Relaxed surfaces of BaBiSe3 (P212121)

Miller indices refer to the conventional cell with roughly a = 4.4 Å, b = 16.0 Å, c = 17.2 Å. A slab's termination, or an adsorbate's site, needn't be the most stable one. Unless it was free, the lattice is the bulk crystal's, which may come from another functional.

A (114) slab (32 Ba, 32 Bi and 96 Se atoms), relaxed in r2SCAN+rVV10 with the first 68 atoms held:
160
Lattice="16.781 0 0 4.6285 24.0307 0 0 0 28.0123" pbc="T T F"
Ba 16.013 15.773 11.933
Bi 6.669 12.76 12.011
Ba 15.907 9.309 12.157
Se 6.575 10.016 12.277
Se 16.673 12.546 12.307
Se 17.222 18.745 12.253
Ba 19.391 21.15 12.331
Se 12.933 11.439 12.481
Se 13.037 14.624 12.48
Se 15.153 0.273 12.564
Bi 14.842 19.983 12.633
Bi 12.748 1.491 12.746
Se 13.746 4.061 12.654
Se 15.976 22.503 12.733
Ba 16.97 2.902 12.787
Bi 10.929 5.565 12.842
Se 16.919 6.226 12.755
Bi 13.005 24.007 12.778
Se 12.982 17.089 12.871
Se 8.79 19.158 12.883
Se 11.942 21.269 13.038
Ba 8.699 22.38 12.953
Se 5.931 1.091 13.064
Se 9.662 2.699 13.087
Se 9.114 13.044 13.126
Se 19.238 15.638 13.091
Ba 6.378 4.389 13.152
Se 8.57 6.855 13.17
Se 12.567 7.88 13.182
Ba 9.818 9.929 13.388
Ba 9.825 16.136 13.421
Se 2.54 9.709 13.51
Bi 19.079 12.726 13.525
Se 4.792 19.168 13.908
Bi 2.517 6.604 13.994
Se 3.221 3.838 14.105
Se 5.584 21.471 14.461
Se 2.009 0.442 14.642
Bi 5.273 15.823 14.596
Se 5.383 13.064 14.734
Ba 14.856 12.764 14.937
Bi 5.512 9.751 15.015
Ba 14.75 6.3 15.161
Se 5.418 7.007 15.281
Se 15.516 9.537 15.311
Se 16.065 15.735 15.257
Ba 18.233 18.141 15.335
Se 11.776 8.429 15.485
Se 11.879 11.614 15.484
Bi 13.685 16.973 15.637
Se 18.625 21.294 15.568
Se 12.589 1.051 15.658
Se 14.819 19.493 15.737
Bi 9.772 2.556 15.846
Se 15.762 3.217 15.759
Bi 11.848 20.998 15.782
Bi 16.219 22.512 15.75
Ba 20.442 23.924 15.79
Se 11.825 14.08 15.874
Se 7.633 16.149 15.887
Se 10.785 18.26 16.042
Ba 7.542 19.371 15.957
Se 7.957 10.034 16.13
Se 18.08 12.629 16.095
Se 9.402 22.112 16.067
Se 13.134 23.721 16.091
Ba 5.221 1.38 16.156
Se 7.413 3.846 16.174
Se 2.343 0.982 7.971
Se 3.052 3.116 8.578
Bi 7.577 21.615 8.74
Se 7.932 18.94 8.902
Ba 17.221 18.714 9.11
Se 17.823 15.569 9.18
Se 18.435 21.732 9.213
Se 4.455 6.866 9.305
Ba 17.556 12.389 9.34
Bi 7.732 15.652 9.348
Se 7.626 12.923 9.398
Ba 16.046 0.21 9.453
Se 16.275 3.349 9.558
Ba 1.299 6 9.746
Se 14.83 6.98 9.705
Se 17.998 9.281 9.657
Se 13.937 17.007 9.664
Ba 5.356 1.283 9.792
Se 9.912 22.146 9.81
Se 12.495 1.361 9.869
Bi 13.896 4.486 9.899
Se 13.736 14.692 9.934
Bi 16.098 22.861 9.901
Se 7.104 4.062 9.96
Se 9.857 9.713 10.041
Se 14.321 20.138 9.969
Se 8.497 0.221 10.058
Se 10.773 5.744 10.139
Se 10.228 15.978 10.081
Se 3.585 18.508 10.138
Ba 7.647 7.337 10.19
Se 13.717 10.91 10.21
Bi 9.459 2.872 10.274
Bi 12.203 8.434 10.309
Ba 10.812 12.825 10.324
Ba 11.01 19.159 10.414
Bi 3.402 15.886 10.515
Se 3.616 12.462 10.763
Bi 3.596 9.711 10.95
Se 5.964 21.923 10.916
Se 3.093 3.176 11.251
Bi 6.432 18.963 11.408
Se 2.317 0.879 11.458
Se 4.507 6.746 11.678
Se 6.573 16.063 11.765
Se 11.517 4.84 16.073
Ba 8.711 6.915 16.391
Bi 17.945 9.871 16.494
Ba 8.756 13.144 16.522
Se 18.011 6.543 16.647
Se 3.727 16.055 16.921
Bi 1.418 3.651 17
Se 2.093 0.611 17.172
Bi 4.327 12.891 17.345
Se 4.289 10.149 17.634
Se 4.655 19.06 17.558
Se 5.46 21.358 17.623
Bi 4.519 6.678 17.917
Ba 13.712 9.802 17.987
Ba 13.569 3.29 18.228
Se 4.292 4.072 18.233
Se 10.98 5.635 18.234
Ba 16.872 15.141 18.21
Se 10.715 8.848 18.293
Se 14.845 12.74 18.282
Se 14.341 6.588 18.457
Se 13.801 16.503 18.546
Bi 15.047 19.589 18.488
Se 16.107 22.122 18.549
Se 10.184 2.095 18.598
Bi 12.497 14.077 18.571
Se 17.466 18.298 18.616
Ba 6.527 16.441 18.826
Bi 10.67 17.892 18.761
Se 12.139 20.939 18.824
Ba 19.209 20.988 18.824
Bi 13.188 23.621 18.802
Se 14.78 0.266 18.916
Se 10.476 11.194 18.859
Se 6.463 13.213 18.941
Se 16.961 9.655 19.044
Se 9.7 15.39 18.983
Bi 16.844 6.899 19.118
Se 6.886 6.942 19.187
Ba 7.389 10.11 19.184
Se 8.288 19.061 19.198
Ba 9.043 22.128 19.185
Se 6.172 0.821 19.302
Ba 7.489 3.763 19.284
Se 16.91 3.655 19.413
Bi 0.468 0.757 19.537
Se 5.677 21.949 20.025

A (010) slab (8 Ba, 8 Bi and 24 Se atoms), relaxed in r2SCAN+rVV10 with the first 22 atoms held:
40
Lattice="4.4065 0 0 0 16.9769 0 0 0 33.3611" pbc="T T F"
Se 1.173 8.023 12.202
Se 1.03 16.511 13.063
Ba 3.339 14.118 13.229
Se 1.023 3.875 13.696
Se 3.424 10.763 14.247
Ba 3.151 1.549 14.37
Bi 1.097 9.012 14.715
Se 3.517 6.87 15.507
Se 1.484 13.834 15.996
Bi 1.061 5.019 16.152
Se 2.887 15.852 16.435
Se 0.684 1.125 16.927
Bi 3.264 11.958 17.209
Se 3.688 3.143 17.365
Se 1.314 10.107 17.854
Bi 3.3 7.965 18.646
Ba 0.948 15.428 18.992
Se 1.22 6.214 19.114
Se 3.226 13.102 19.665
Ba 1.136 2.859 20.132
Se 3.234 0.466 20.298
Se 3.376 8.954 21.16
Se 2.788 11.773 7.997
Se 1.538 9.806 8.368
Bi 1.136 13.572 9.25
Se 3.019 15.469 9.855
Bi 1.174 0.605 10.613
Ba 3.491 10.116 10.78
Se 3.169 2.405 11.064
Se 1.173 12.372 11.641
Ba 3.285 5.603 12.262
Ba 1.082 11.374 21.099
Se 3.376 4.604 21.72
Se 0.966 14.572 22.297
Ba 1.288 6.861 22.581
Bi 3.378 16.372 22.748
Se 0.816 1.508 23.506
Bi 3.339 3.405 24.111
Se 3.741 7.171 24.994
Se 0.585 5.203 25.364

A (123) slab (32 Ba, 32 Bi and 96 Se atoms), relaxed in r2SCAN+rVV10 with the first 62 atoms held:
160
Lattice="18.4352 0 0 6.3197 20.5678 0 0 0 28.3603" pbc="T T F"
Ba 7.13 7.905 11.848
Se 9.663 10.02 11.864
Ba 17.368 11.251 11.866
Ba 3.932 2.297 12.241
Se 6.172 4.741 12.237
Bi 11.801 8.395 12.216
Se 3.813 7.967 12.262
Se 21.49 17.152 12.33
Se 13.718 10.498 12.463
Bi 8.416 3.283 12.615
Bi 6.86 13.594 12.575
Se 10.061 5.823 12.697
Se 9.825 19.707 12.737
Se 14.327 6.529 12.825
Se 24.206 20.439 12.965
Se 6.892 0.811 13.129
Se 1.992 4.93 13.127
Bi 12.922 4.179 13.16
Se 17.752 8.24 13.16
Bi 20.789 14.427 13.213
Se 18.942 2.114 13.26
Se 6.277 10.992 13.28
Se 11.069 1.425 13.393
Bi 15.89 19.672 13.507
Se 15.093 2.647 13.649
Ba 17.254 5.009 13.764
Se 20.535 11.46 13.756
Ba 16.456 15.29 13.768
Se 18.065 18.084 13.803
Se 13.283 14.668 13.925
Se 13.569 17.148 13.874
Ba 20.556 20.155 13.884
Ba 10.252 16.741 13.967
Se 9.104 13.77 14.071
Bi 5.58 17.26 14.289
Se 12.662 11.587 14.447
Bi 19.927 8.54 14.746
Se 16.511 12.142 14.802
Se 5.214 14.591 14.912
Ba 5.024 5.721 15.043
Ba 9.237 10.703 14.987
Se 7.556 7.835 15.059
Ba 15.262 9.066 15.06
Ba 1.825 0.112 15.436
Se 4.065 2.556 15.432
Bi 9.695 6.21 15.41
Se 20.142 5.782 15.456
Se 19.383 14.967 15.524
Se 11.611 8.313 15.658
Bi 6.309 1.098 15.81
Bi 4.753 11.409 15.77
Se 7.955 3.638 15.892
Se 7.719 17.522 15.932
Se 12.221 4.344 16.02
Se 22.099 18.254 16.16
Se 18.321 2.745 16.322
Se 11.105 19.194 16.324
Bi 10.815 1.994 16.355
Se 15.645 6.055 16.354
Bi 18.682 12.242 16.408
Se 4.17 8.807 16.475
Se 23.155 20.497 16.455
Bi 3.139 0.749 8.055
Se 20.713 16.465 8.275
Se 11.863 12.085 8.576
Se 16.358 16.361 8.603
Bi 5.929 12.538 8.742
Ba 13.572 14.749 8.746
Se 9.706 18.712 8.719
Ba 9.478 9.892 8.77
Ba 19.538 13.537 8.785
Se 8.255 6.896 8.906
Ba 6.164 4.49 9.106
Se 5.429 1.377 9.206
Se 6.03 9.993 9.218
Se 15.848 12.564 9.234
Se 23.595 19.305 9.252
Bi 14.045 10.608 9.49
Se 12.084 7.946 9.552
Bi 8.822 16.03 9.563
Se 16.253 8.663 9.726
Se 19.863 10.497 9.789
Se 1.494 1.672 9.932
Se 8.899 2.97 9.948
Se 3 4.879 9.941
Bi 10.346 5.458 9.915
Se 8.319 13.111 9.916
Bi 22.803 16.841 9.887
Se 4.006 7.033 10.02
Bi 14.984 6.327 10.138
Se 13.009 3.607 10.243
Se 17.199 4.865 10.397
Ba 19.227 7.318 10.485
Se 22.557 13.501 10.513
Bi 11.72 1.294 10.604
Ba 18.73 17.527 10.574
Se 15.654 19.374 10.634
Se 20.198 20.369 10.606
Ba 16.465 1.748 10.687
Se 11.218 15.926 10.712
Se 15.391 16.946 10.674
Ba 12.265 19.144 10.826
Bi 7.591 19.55 10.936
Bi 3.563 10.806 11.459
Se 18.577 14.354 11.572
Se 7.435 16.657 11.743
Ba 11.232 12.834 11.778
Se 14.348 13.909 11.82
Se 15.346 19.811 16.505
Se 13.003 0.439 16.744
Se 18.207 9.276 16.922
Se 11.767 15.098 16.853
Se 15.922 15.885 16.925
Bi 13.66 17.422 16.873
Ba 15.122 2.937 17.046
Ba 14.448 12.999 17.12
Ba 18.538 17.916 17.142
Se 7.033 11.525 17.208
Se 11.203 11.907 17.198
Ba 8.281 14.563 17.284
Se 10.562 9.548 17.695
Bi 21.893 15.052 17.767
Bi 17.911 6.22 18.011
Se 21.586 12.372 18.06
Se 9.668 6.408 18.218
Ba 7.072 8.366 18.244
Se 14.319 9.812 18.222
Se 5.439 5.586 18.281
Ba 3.083 3.352 18.386
Ba 13.163 6.457 18.435
Bi 7.562 4.022 18.546
Se 18.096 3.497 18.607
Se 1.941 0.29 18.737
Se 16.354 0.349 18.735
Se 17.402 12.79 18.679
Se 6.096 1.631 18.777
Ba 6.175 18.337 18.773
Bi 2.827 9.01 18.957
Bi 10.477 19.418 18.98
Se 10.332 2.152 19.094
Se 2.143 6.476 19.219
Bi 15.164 20.444 19.186
Bi 16.739 9.696 19.303
Se 5.693 15.221 19.272
Se 21.093 18.209 19.386
Se 9.219 17.051 19.465
Bi 11.754 15.42 19.597
Se 19.985 16.045 19.552
Se 13.647 3.688 19.715
Se 13.426 17.553 19.718
Ba 13.152 0.622 19.958
Ba 16.338 15.706 20.03
Se 17.186 18.849 20.037
Se 16.405 7.109 20.084
Ba 5.886 12.165 20.092
Se 9.038 10.501 20.166
Ba 12.112 11.148 20.244
Se 9.197 12.86 20.25
Se 13.862 13.679 20.306
Se 4.895 9.155 20.55

A (114) slab (32 Ba, 32 Bi and 96 Se atoms), relaxed in r2SCAN+rVV10 with the first 72 atoms held:
160
Lattice="16.781 0 0 4.6285 24.0307 0 0 0 27.4589" pbc="T T F"
Bi 6.669 12.76 11.458
Ba 15.907 9.309 11.603
Se 6.575 10.016 11.724
Se 17.222 18.745 11.699
Se 16.673 12.546 11.754
Ba 19.391 21.15 11.778
Se 12.933 11.439 11.928
Se 13.037 14.624 11.927
Se 15.153 0.273 12.011
Se 13.746 4.061 12.101
Bi 14.842 19.983 12.079
Bi 12.748 1.491 12.193
Ba 16.97 2.902 12.233
Se 16.919 6.226 12.202
Se 15.976 22.503 12.18
Bi 13.005 24.007 12.224
Bi 10.929 5.565 12.289
Se 12.982 17.089 12.317
Se 8.79 19.158 12.33
Ba 8.699 22.38 12.4
Se 5.931 1.091 12.51
Se 9.662 2.699 12.533
Se 19.238 15.638 12.538
Se 11.942 21.269 12.485
Ba 6.378 4.389 12.599
Se 8.57 6.855 12.616
Se 12.567 7.88 12.628
Se 9.114 13.044 12.573
Ba 9.818 9.929 12.835
Ba 9.825 16.136 12.867
Se 2.54 9.709 12.957
Bi 19.079 12.726 12.972
Bi 2.517 6.604 13.441
Se 4.792 19.168 13.354
Se 3.221 3.838 13.551
Se 5.584 21.471 13.908
Bi 5.273 15.823 14.042
Se 2.009 0.442 14.089
Se 5.383 13.064 14.181
Ba 14.856 12.764 14.383
Bi 5.512 9.751 14.462
Ba 14.75 6.3 14.607
Se 5.418 7.007 14.728
Se 16.065 15.735 14.703
Se 15.516 9.537 14.757
Ba 18.233 18.141 14.781
Se 11.776 8.429 14.932
Se 11.879 11.614 14.93
Se 18.625 21.294 15.015
Se 12.589 1.051 15.105
Bi 13.685 16.973 15.083
Se 15.762 3.217 15.206
Se 14.819 19.493 15.184
Bi 11.848 20.998 15.228
Bi 16.219 22.512 15.197
Ba 20.442 23.924 15.237
Bi 9.772 2.556 15.293
Se 11.825 14.08 15.321
Se 7.633 16.149 15.333
Ba 7.542 19.371 15.404
Se 18.08 12.629 15.542
Se 10.785 18.26 15.488
Se 9.402 22.112 15.514
Se 13.134 23.721 15.537
Ba 5.221 1.38 15.603
Se 7.413 3.846 15.62
Se 11.41 4.871 15.632
Se 7.957 10.034 15.577
Ba 8.661 6.92 15.839
Ba 8.668 13.126 15.871
Se 1.383 6.699 15.961
Bi 17.922 9.717 15.976
Se 3.573 4.058 8.11
Bi 7.52 21.573 8.188
Se 7.948 18.972 8.35
Se 4.361 6.217 8.564
Se 17.857 15.538 8.614
Ba 17.177 18.644 8.563
Se 18.338 21.658 8.65
Se 7.727 12.964 8.743
Ba 17.46 12.39 8.771
Bi 7.783 15.631 8.752
Ba 15.667 0.18 8.94
Se 16.305 3.279 8.976
Se 14.806 6.949 9.117
Se 18.03 9.286 9.056
Se 14.011 16.99 9.12
Ba 17.926 6.042 9.162
Se 9.852 22.279 9.191
Se 12.502 1.336 9.293
Bi 13.9 4.451 9.338
Ba 5.421 1.462 9.357
Se 7.213 4.117 9.436
Se 13.823 14.688 9.396
Se 14.329 20.178 9.399
Bi 16.006 22.803 9.362
Se 8.471 0.244 9.499
Se 9.876 9.734 9.494
Se 10.265 16.039 9.528
Se 10.808 5.72 9.588
Se 13.733 10.904 9.64
Se 3.58 18.502 9.588
Bi 9.545 2.868 9.729
Ba 7.739 7.359 9.669
Bi 12.228 8.471 9.752
Ba 10.835 12.879 9.77
Ba 11.006 19.228 9.865
Bi 3.423 15.877 9.967
Se 3.596 12.484 10.093
Se 5.908 22.024 10.333
Bi 3.572 9.829 10.42
Se 2.442 1.105 10.749
Se 4.491 6.587 10.934
Bi 6.414 18.935 10.884
Se 3.198 3.436 11.073
Se 6.579 16.07 11.186
Ba 16.135 15.741 11.445
Se 3.721 16.162 16.399
Se 2.093 0.788 16.518
Bi 1.366 3.657 16.549
Se 5.484 21.524 16.662
Se 4.479 18.455 16.807
Se 4.257 9.992 17.111
Bi 4.089 12.851 17.333
Bi 4.532 6.717 17.373
Ba 13.701 9.818 17.438
Se 4.288 4.051 17.529
Ba 13.544 3.255 17.678
Se 10.721 8.819 17.683
Se 14.826 12.733 17.703
Se 10.871 5.619 17.792
Ba 17.066 14.987 17.802
Se 14.318 6.564 17.863
Bi 15.123 19.543 17.93
Se 10.196 2.061 18.014
Bi 12.526 14.085 18.015
Se 13.775 16.526 17.976
Se 17.49 18.272 18.037
Se 16.178 22.097 17.965
Se 10.475 11.154 18.209
Bi 10.632 17.851 18.208
Se 12.141 20.928 18.241
Ba 19.391 20.859 18.152
Bi 13.187 23.563 18.249
Se 14.77 0.194 18.358
Se 6.586 13.133 18.433
Se 9.686 15.368 18.391
Ba 6.521 16.3 18.374
Bi 16.821 6.855 18.483
Se 16.926 9.609 18.496
Se 6.887 6.896 18.647
Ba 7.329 10.111 18.649
Se 8.224 19.025 18.623
Ba 9.08 22.067 18.632
Se 6.18 0.791 18.733
Ba 7.508 3.731 18.73
Se 16.9 3.713 18.884
Bi 0.471 0.521 18.998
Se 5.707 21.923 19.257
Se 2.651 13.482 19.387

A (104) slab (32 Ba, 32 Bi and 96 Se atoms), relaxed in r2SCAN+rVV10 with the first 64 atoms held:
160
Lattice="16.1921 0 0 0 24.4724 0 0 0 27.6081" pbc="T T F"
Se 1.614 18.995 11.538
Se 14.578 6.587 11.703
Se 2.875 13.188 11.727
Bi 14.11 3.875 11.886
Se 12.39 13.678 11.94
Bi 2.083 16.105 11.892
Se 13.317 0.646 12.021
Se 4.733 7.551 11.981
Se 11.898 16.825 12.032
Bi 12.673 22.429 12.041
Se 3.364 22.902 12.039
Bi 3.519 10.134 12.097
Se 3.802 0.841 12.519
Bi 11.615 7.531 12.454
Se 5.221 17.02 12.53
Se 11.46 19.236 12.512
Bi 4.577 19.709 12.51
Se 4.294 3.988 12.611
Se 12.829 10.115 12.57
Bi 10.179 1.561 12.66
Bi 6.013 13.791 12.666
Se 10.971 4.478 12.824
Se 6.482 11.079 12.848
Se 9.71 23.144 13.013
Se 9.16 8.352 13.251
Ba 9.833 11.607 13.346
Se 8.527 14.532 13.326
Se 7.665 2.193 13.425
Se 7.032 20.475 13.36
Ba 7.5 5.516 13.546
Ba 8.693 17.703 13.594
Ba 6.359 23.622 13.559
Ba 14.455 15.343 14.049
Ba 0.596 21.262 14.014
Ba 15.596 8.976 14.062
Se 15.761 12.299 14.183
Se 15.128 18.49 14.248
Ba 1.737 2.885 14.262
Se 0.431 24.432 14.282
Se 1.064 6.14 14.357
Se 1.614 15.821 14.595
Se 14.578 3.413 14.76
Se 2.875 10.014 14.784
Bi 14.11 0.701 14.942
Bi 2.083 12.931 14.949
Se 4.733 4.377 15.038
Se 12.39 10.504 14.997
Se 11.898 13.651 15.089
Bi 12.673 19.255 15.098
Se 3.364 19.729 15.096
Se 13.317 21.944 15.078
Bi 3.519 6.961 15.154
Bi 11.615 4.358 15.511
Se 12.829 6.941 15.627
Se 5.221 13.846 15.587
Se 11.46 16.062 15.569
Bi 4.577 16.535 15.567
Se 3.802 22.139 15.576
Se 4.294 0.814 15.668
Bi 6.013 10.617 15.723
Bi 10.179 22.86 15.716
Se 10.971 1.304 15.881
Se 6.482 7.905 15.905
Se 9.71 19.97 16.07
Se 15.807 18.602 7.938
Ba 0.024 15.46 8.035
Se 15.094 0.256 8.1
Se 0.508 6.327 8.137
Se 1.094 12.446 8.072
Ba 0.432 3.137 8.173
Ba 14.561 21.546 8.154
Ba 1.797 9.287 8.277
Se 1.61 21.984 8.549
Se 14.603 9.649 8.71
Bi 2.081 19.368 8.851
Se 3.158 1.5 8.977
Bi 14.215 7.038 8.97
Se 2.944 16.099 8.96
Se 13.368 3.677 9.09
Bi 3.516 13.25 9.089
Se 11.888 19.346 9.201
Bi 12.78 0.982 9.255
Se 12.175 17.04 9.423
Se 4.536 10.524 9.485
Se 11.658 22.489 9.515
Bi 4.558 22.766 9.52
Se 3.68 3.774 9.615
Se 12.85 13.292 9.554
Se 4.45 6.926 9.724
Se 5.291 20.137 9.675
Se 10.999 7.663 9.83
Bi 11.843 10.591 9.829
Se 6.496 14.202 9.92
Bi 5.969 16.91 9.878
Se 9.684 1.842 9.992
Se 9.314 11.429 10.048
Bi 10.199 4.617 10.11
Se 7.673 5.358 10.289
Ba 9.749 14.706 10.256
Se 8.496 17.686 10.271
Se 6.978 23.644 10.272
Ba 7.427 8.763 10.4
Ba 6.34 2.294 10.455
Ba 8.742 20.944 10.506
Ba 15.664 12.134 10.938
Ba 0.71 24.383 10.875
Ba 14.605 18.501 11.016
Se 15.739 15.441 11.107
Ba 1.771 6.029 11.213
Se 0.422 3.103 11.318
Se 1.065 9.271 11.311
Se 15.148 21.663 11.267
Se 9.161 5.221 16.297
Se 8.518 11.389 16.29
Se 7.052 17.301 16.341
Ba 9.867 8.463 16.395
Se 7.643 23.524 16.501
Ba 6.509 20.464 16.592
Ba 7.567 2.358 16.67
Ba 8.806 14.581 16.734
Ba 0.646 18.02 17.102
Ba 15.523 5.729 17.208
Ba 14.436 12.198 17.153
Se 15.769 9.134 17.32
Se 15.074 15.321 17.336
Se 0.4 21.279 17.338
Ba 1.653 24.259 17.352
Bi 2.103 9.876 17.498
Se 1.218 3.063 17.56
Se 1.588 12.65 17.616
Se 14.592 0.29 17.688
Bi 14.065 22.055 17.73
Bi 3.747 3.902 17.779
Se 2.903 6.829 17.779
Se 12.546 7.566 17.885
Se 13.387 18.828 17.933
Se 11.776 10.718 17.993
Se 4.754 1.2 18.054
Se 12.632 3.968 18.124
Bi 12.654 16.199 18.088
Se 3.562 16.476 18.093
Se 4.079 21.924 18.185
Bi 4.684 13.51 18.353
Se 3.792 19.619 18.407
Bi 11.612 1.242 18.519
Se 5.272 10.815 18.518
Bi 6.119 7.454 18.638
Se 11.254 12.992 18.631
Se 11.041 22.865 18.649
Bi 10.177 19.597 18.757
Se 6.507 4.843 18.899
Se 9.706 16.98 19.059
Ba 9.893 5.205 19.332
Ba 8.528 11.355 19.435
Se 9.19 2.046 19.536
Se 8.604 8.165 19.471
Se 6.998 14.236 19.509
Ba 6.465 17.419 19.455
Ba 8.121 23.504 19.573
Se 7.711 20.362 19.67

A (133) slab (32 Ba, 32 Bi and 96 Se atoms), relaxed in r2SCAN+rVV10 with the first 89 atoms held:
160
Lattice="20.9032 0 0 8.3604 19.8262 0 0 0 30.9283" pbc="T T F"
Bi 15.94 5.552 12.359
Se 7.734 2.203 12.597
Se 24.07 9.975 12.645
Ba 25.525 12.809 12.579
Se 15.958 12.038 12.727
Bi 6.056 0.025 12.819
Se 20.205 11.217 12.818
Bi 10.539 15.152 12.878
Se 12.272 17.307 12.889
Se 7.938 12.891 12.994
Se 7.39 10.458 13.12
Se 15.754 2.837 13.228
Ba 19.071 2.432 13.349
Se 11.227 3.596 13.387
Ba 10.598 10.763 13.437
Ba 23.642 17.018 13.502
Bi 14.85 9.455 13.619
Se 12.466 13.386 13.591
Se 18.874 15.084 13.624
Se 21.778 4.292 13.663
Ba 23.74 6.975 13.718
Se 6.378 7.49 13.686
Bi 19.288 8.156 13.746
Se 16.315 18.152 13.72
Se 26.099 19.231 13.734
Se 13.515 0.051 13.94
Ba 15.117 15.21 13.965
Se 20.101 17.23 13.973
Ba 10.308 0.473 14.061
Se 22.817 13.955 14.077
Se 14.207 6.567 14.26
Bi 2.753 2.495 14.428
Se 18.336 5.672 14.475
Bi 28.094 17.593 14.534
Se 10.164 7.696 14.62
Se 0.7 0.138 14.752
Ba 8.575 4.777 14.826
Se 4.818 4.417 14.873
Se 26.26 15.317 14.919
Bi 18.153 12.03 15.054
Bi 13.153 3.789 15.282
Se 4.947 0.44 15.52
Ba 22.738 11.046 15.502
Se 21.283 8.212 15.568
Se 13.172 10.275 15.65
Se 17.418 9.454 15.741
Bi 11.629 18.088 15.742
Bi 7.752 13.389 15.801
Se 9.485 15.544 15.812
Se 5.151 11.128 15.917
Se 4.604 8.695 16.043
Se 12.967 1.074 16.15
Ba 16.284 0.669 16.272
Se 8.44 1.833 16.31
Ba 7.811 9 16.36
Ba 20.855 15.255 16.425
Bi 12.063 7.692 16.542
Se 9.679 11.623 16.514
Se 16.087 13.321 16.547
Se 18.992 2.529 16.586
Ba 20.954 5.212 16.641
Se 3.591 5.727 16.609
Se 13.528 16.389 16.643
Bi 16.502 6.393 16.669
Se 23.312 17.468 16.657
Ba 12.33 13.447 16.887
Se 17.314 15.467 16.896
Se 19.089 18.114 16.863
Se 20.03 12.192 17
Ba 15.881 18.537 16.984
Se 11.421 4.804 17.183
Bi 20.869 0.732 17.35
Se 15.549 3.909 17.398
Se 7.377 5.933 17.543
Bi 25.307 15.83 17.457
Ba 5.789 3.014 17.749
Se 27.177 18.201 17.675
Se 2.032 2.654 17.796
Se 23.473 13.554 17.842
Bi 15.366 10.267 17.977
Bi 10.366 2.026 18.205
Ba 19.951 9.283 18.425
Se 10.521 18.503 18.443
Se 18.497 6.449 18.491
Se 10.385 8.512 18.572
Se 14.632 7.691 18.664
Bi 4.966 11.626 18.723
Se 6.698 13.781 18.735
Bi 8.842 16.325 18.665
Bi 24.623 11.622 8.171
Se 23.914 9.169 8.721
Bi 23.732 15.45 9.211
Se 5.921 11.78 9.588
Se 10.426 4.027 9.778
Se 22.935 12.958 9.911
Bi 8.927 1.951 10.037
Ba 7.927 14.185 10.035
Se 14.999 19.063 10.132
Se 10.005 11.543 10.205
Se 11.012 14.741 10.21
Bi 13.329 16.944 10.245
Se 14.223 5.311 10.398
Se 20.551 1.273 10.647
Ba 22.281 4.124 10.621
Se 9.203 9.375 10.59
Se 15.207 15.151 10.605
Se 21.881 16.829 10.607
Se 10.759 0.151 10.724
Se 3.891 5.997 10.7
Ba 5.769 8.737 10.714
Ba 13.437 12.376 10.733
Ba 26.444 18.943 10.682
Se 25.784 15.738 10.84
Se 23.101 18.926 10.823
Bi 22.044 9.781 10.93
Se 16.428 1.963 11.13
Ba 13.087 2.347 11.052
Ba 17.734 17.194 11.095
Se 21.142 7.313 11.521
Se 13.018 9.41 11.644
Ba 11.559 6.549 11.844
Se 3.453 1.856 11.858
Se 8.04 17.14 11.91
Bi 5.567 4.338 11.968
Se 7.636 6.177 11.983
Bi 9.738 19.531 12.014
Bi 20.897 13.735 12.26
Se 22.971 7.029 18.64
Se 23.321 9.4 18.599
Se 18.685 19.183 18.994
Se 5.432 0.027 19.169
Ba 22.02 18.392 19.347
Se 22.052 4.091 19.426
Bi 9.292 6.007 19.403
Ba 5.114 7.272 19.407
Se 6.861 9.894 19.447
Se 13.209 11.57 19.418
Ba 18.088 3.411 19.455
Ba 17.973 13.48 19.496
Se 16.045 0.814 19.582
Se 14.393 13.629 19.586
Ba 9.49 11.603 19.657
Se 10.594 14.63 19.685
Se 20.439 15.648 19.672
Se 16.234 16.464 19.728
Se 17.226 10.411 19.843
Ba 13.052 16.672 19.831
Se 20.363 0.93 20.046
Se 8.383 2.966 19.962
Bi 26.194 18.76 20.182
Bi 22.262 13.837 20.335
Se 24.587 16.592 20.252
Se 4.557 4.257 20.541
Se 20.678 11.793 20.608
Ba 2.873 1.465 20.723
Bi 7.241 0.032 21.154
Se 7.705 6.674 21.452
Se 15.435 17.213 21.902
Bi 6.735 3.95 21.959
Se 5.629 1.293 22.843
